Relaxed structures from a DFT study of the reaction Al* + NbF5(g) → [1 Nb in Al's place, with 2 F adsorbed]* + AlF3(g) at a top Al atom (originally bonded to 3 O) on bare α-Al2O3(0001)

They can include metastable forms and reference structures, such as a clean host or a free molecule. Learned potentials proposed many of the starting structures, and made any amorphous part.

A slab (Al55F2NbO84), relaxed in r2SCAN+rVV10 with the first 35 atoms held:
142
Lattice="12.5758 0 0 -6.2879 10.891 0 0 0 27.5" pbc="T T F"
Al 0.001 0 6
Al 8.085 1.556 6
Al 3.594 3.112 6
Al -0.897 4.668 6
Al 7.187 6.224 6
Al 2.696 7.78 6
Al -1.796 9.335 6
O 11.002 0.59 6.137
O 1.299 1.069 6.137
O 3.871 1.453 6.137
O 6.511 2.146 6.137
O 9.383 2.625 6.137
O -0.621 3.009 6.137
O 2.019 3.702 6.137
O 4.892 4.181 6.137
O 7.464 4.565 6.137
O -2.472 5.258 6.137
O 0.401 5.737 6.137
O 2.972 6.121 6.137
O 5.612 6.814 6.137
O -4.091 7.293 6.137
O -1.519 7.677 6.137
O 1.121 8.369 6.137
O 3.994 8.848 6.137
O 6.565 9.233 6.137
O -3.37 9.925 6.137
O -0.498 10.404 6.137
O 2.074 10.789 6.137
Al 5.391 1.038 7.002
Al 0.899 2.594 7.002
Al 8.984 4.149 7.002
Al 4.492 5.705 7.002
Al 0.001 7.261 7.002
Al -4.491 8.817 7.002
Al 3.594 10.373 7.002
Al 2.694 0.519 7.284
Al 10.78 2.071 7.283
Al 6.288 3.629 7.282
Al 1.799 5.188 7.283
Al -2.694 6.744 7.282
Al 5.387 8.301 7.284
Al 0.903 9.853 7.284
O 4.275 0.065 8.283
O 6.784 0.566 8.276
O 9.597 0.937 8.27
O -0.209 1.625 8.279
O 2.3 2.118 8.282
O 5.103 2.491 8.285
O 7.87 3.177 8.285
O 10.383 3.675 8.286
O 0.61 4.046 8.285
O 3.376 4.727 8.279
O 5.893 5.223 8.279
O 8.698 5.6 8.288
O -1.115 6.289 8.28
O 1.402 6.785 8.28
O 4.205 7.148 8.274
O 6.976 7.838 8.283
O -3.09 8.338 8.287
O -0.289 8.716 8.28
O 2.479 9.395 8.274
O 5 9.892 8.273
O -4.777 10.268 8.282
Al 12.575 -0.001 9.178
Al 8.092 1.548 9.155
Al 3.588 3.111 9.173
Al -0.898 4.673 9.156
Al 7.181 6.219 9.156
Al 2.701 7.782 9.183
Al -1.794 9.343 9.176
Al 5.395 1.037 9.586
Al 0.894 2.591 9.587
Al 8.985 4.144 9.608
Al 4.48 5.718 9.581
Al 0.018 7.272 9.58
Al -4.495 8.819 9.586
Al 3.593 10.355 9.614
O 8.352 0.118 10.43
O 11.196 0.48 10.429
O 3.813 8.722 10.439
O 1.114 0.982 10.482
O 3.885 1.663 10.483
O 6.697 2.052 10.483
O 9.203 2.53 10.483
O -0.636 3.222 10.49
O 2.187 3.59 10.485
O 4.701 4.093 10.47
O 7.47 4.772 10.488
O -2.296 5.152 10.491
O 0.215 5.646 10.472
O 2.98 6.323 10.476
O 5.787 6.698 10.474
O 8.309 7.175 10.487
O -1.5 7.888 10.47
O 1.294 8.26 10.475
O 6.583 9.433 10.482
O -3.198 9.808 10.482
O -0.682 10.316 10.486
Al 10.767 1.997 11.423
Al 6.263 3.636 11.407
Al -2.663 6.765 11.414
Al 2.68 0.519 11.477
Al 1.813 5.205 11.477
Al 5.358 8.34 11.501
Al 0.938 9.852 11.497
Al 8.131 1.492 11.719
Al -0.877 4.689 11.713
Al 7.15 6.234 11.712
Al 3.593 3.11 11.76
Al 2.709 7.829 11.778
Al -1.791 9.342 11.761
Al 6.246 10.882 11.777
O 6.968 0.469 12.616
O 9.625 1.128 12.59
O -0.414 1.555 12.601
O 2.48 2.007 12.63
O 5.14 2.701 12.604
O 0.61 4.258 12.619
O 3.205 4.635 12.627
O 6.089 5.098 12.629
O -1.308 6.19 12.625
O 1.578 6.684 12.618
O 4.223 7.352 12.623
O 6.796 7.733 12.624
O -2.934 8.206 12.601
O -0.278 8.919 12.63
O 2.341 9.363 12.577
O 5.106 9.805 12.585
O -4.784 10.485 12.625
O -2.205 10.858 12.628
O 7.717 3.071 12.662
O -2.031 3.596 12.686
O 8.694 5.766 12.669
Al 5.387 1.032 12.757
Al 0.903 2.597 12.757
Al 4.504 5.702 12.79
Al 0.005 7.264 12.797
Al -4.503 8.829 12.767
Al 3.591 10.391 13.275
Nb 8.978 4.132 13.434
F 3.574 10.434 14.937
F 8.958 4.175 15.301

A slab (Al55F2NbO84), relaxed in r2SCAN+rVV10 with the first 35 atoms held:
142
Lattice="12.5758 0 0 -6.2879 10.891 0 0 0 27.5" pbc="T T F"
Al 0.001 0 6
Al 8.085 1.556 6
Al 3.594 3.112 6
Al -0.897 4.668 6
Al 7.187 6.224 6
Al 2.696 7.78 6
Al -1.796 9.335 6
O 11.002 0.59 6.137
O 1.299 1.069 6.137
O 3.871 1.453 6.137
O 6.511 2.146 6.137
O 9.383 2.625 6.137
O -0.621 3.009 6.137
O 2.019 3.702 6.137
O 4.892 4.181 6.137
O 7.464 4.565 6.137
O -2.472 5.258 6.137
O 0.401 5.737 6.137
O 2.972 6.121 6.137
O 5.612 6.814 6.137
O -4.091 7.293 6.137
O -1.519 7.677 6.137
O 1.121 8.369 6.137
O 3.994 8.848 6.137
O 6.565 9.233 6.137
O -3.37 9.925 6.137
O -0.498 10.404 6.137
O 2.074 10.789 6.137
Al 5.391 1.038 7.002
Al 0.899 2.594 7.002
Al 8.984 4.149 7.002
Al 4.492 5.705 7.002
Al 0.001 7.261 7.002
Al -4.491 8.817 7.002
Al 3.594 10.373 7.002
Al 2.694 0.515 7.286
Al 10.782 2.073 7.282
Al 6.288 3.631 7.281
Al 1.799 5.187 7.282
Al -2.696 6.747 7.283
Al 5.393 8.299 7.283
Al 0.898 9.853 7.282
O 4.285 0.07 8.275
O 6.794 0.565 8.283
O 9.595 0.935 8.277
O -0.216 1.619 8.286
O 2.3 2.119 8.283
O 5.107 2.492 8.287
O 7.871 3.175 8.286
O 10.384 3.67 8.288
O 0.609 4.044 8.285
O 3.376 4.729 8.282
O 5.893 5.225 8.278
O 8.699 5.591 8.279
O -1.112 6.286 8.278
O 1.402 6.785 8.282
O 4.201 7.156 8.28
O 6.97 7.839 8.275
O -3.087 8.337 8.279
O -0.286 8.716 8.28
O 2.478 9.397 8.282
O 4.988 9.896 8.272
O -4.777 10.271 8.275
Al 8.092 1.555 9.153
Al 3.59 3.109 9.176
Al -0.901 4.673 9.155
Al 7.188 6.224 9.154
Al 2.696 7.781 9.182
Al -1.8 9.344 9.177
Al 6.291 10.879 9.177
Al 5.387 1.036 9.586
Al 0.9 2.586 9.585
Al 8.983 4.154 9.61
Al 4.483 5.717 9.579
Al 0.009 7.269 9.579
Al -4.49 8.818 9.625
Al 3.596 10.354 9.58
O 8.307 7.149 10.441
O 6.552 9.449 10.442
O -3.17 9.823 10.441
O 8.374 0.105 10.473
O 11.166 0.467 10.465
O 1.111 0.98 10.482
O 3.887 1.665 10.486
O 6.702 2.053 10.486
O 9.204 2.526 10.49
O -0.633 3.22 10.486
O 2.187 3.588 10.486
O 4.7 4.095 10.468
O 7.471 4.769 10.489
O -2.295 5.151 10.491
O 0.216 5.643 10.474
O 2.976 6.327 10.479
O 5.781 6.697 10.467
O -1.495 7.883 10.464
O 1.296 8.26 10.477
O 3.809 8.748 10.481
O -0.674 10.321 10.483
Al 10.793 2.023 11.407
Al 6.26 3.66 11.407
Al -2.689 6.794 11.42
Al 2.68 0.476 11.5
Al 1.806 5.189 11.482
Al 5.424 8.309 11.498
Al 0.882 9.844 11.477
Al 8.098 1.529 11.711
Al -0.884 4.696 11.712
Al 7.166 6.273 11.718
Al 3.593 3.1 11.762
Al 2.701 7.783 11.763
Al -1.847 9.323 11.776
Al -6.249 10.854 11.775
O 6.975 0.469 12.621
O 9.605 1.164 12.63
O -0.413 1.531 12.598
O 2.481 1.997 12.634
O 5.149 2.704 12.602
O 0.603 4.24 12.616
O 3.211 4.638 12.623
O 6.098 5.112 12.622
O -1.323 6.178 12.633
O 1.557 6.675 12.62
O 4.22 7.357 12.625
O 6.833 7.776 12.572
O -2.983 8.204 12.557
O -0.296 8.916 12.62
O 2.293 9.314 12.622
O 5.159 9.791 12.626
O -4.748 10.416 12.587
O -2.195 10.857 12.63
O 7.723 3.084 12.674
O -2.034 3.583 12.675
O 8.692 5.773 12.671
Al 5.387 1.033 12.753
Al 0.904 2.578 12.762
Al 4.514 5.705 12.796
Al -0.021 7.261 12.795
Al 3.592 10.382 12.788
Al -4.488 8.81 13.263
Nb 8.986 4.154 13.437
F -4.452 8.772 14.927
F 8.986 4.124 15.304
